Relaxed crystal structures

Cu2HgO4 (I41/a), relaxed in r2SCAN+rVV10:
{"group": "I4_1/a", "origin": 2, "cell": {"a": 5.724, "c": 9.342}, "sites": [["Cu", "8c", 0, 0, 0], ["Hg", "4b", 0, 0.25, 0.625], ["O", "16f", 0.1363, 0.0225, 0.824]]}

Cu2HgO4 (P-1), relaxed in r2SCAN+rVV10:
{"group": "P-1", "cell": {"a": 5.399, "b": 3.488, "c": 5.56, "alpha": 86.09, "beta": 100, "gamma": 61.2}, "sites": [["Cu", "1a", 0, 0, 0], ["Cu", "1d", 0.5, 0, 0], ["Hg", "1h", 0.5, 0.5, 0.5], ["O", "2i", 0.2676, 0.074, 0.2175], ["O", "2i", 0.7517, 0.1063, 0.2022]]}

Cu2HgO4 (P-1), relaxed in r2SCAN:
{"group": "P-1", "cell": {"a": 5.407, "b": 3.57, "c": 5.582, "alpha": 85.96, "beta": 99.73, "gamma": 61.67}, "sites": [["Cu", "1a", 0, 0, 0], ["Cu", "1d", 0.5, 0, 0], ["Hg", "1h", 0.5, 0.5, 0.5], ["O", "2i", 0.2728, 0.0552, 0.2197], ["O", "2i", 0.7516, 0.1026, 0.201]]}

CuGePSe (R3m), relaxed in r2SCAN+rVV10:
{"group": "R3m", "cell": {"a": 3.829, "c": 18.997}, "sites": [["Cu", "3a", 0, 0, 0], ["Ge", "3a", 0, 0, 0.4993], ["P", "3a", 0, 0, 0.1153], ["Se", "3a", 0, 0, 0.6231]]}
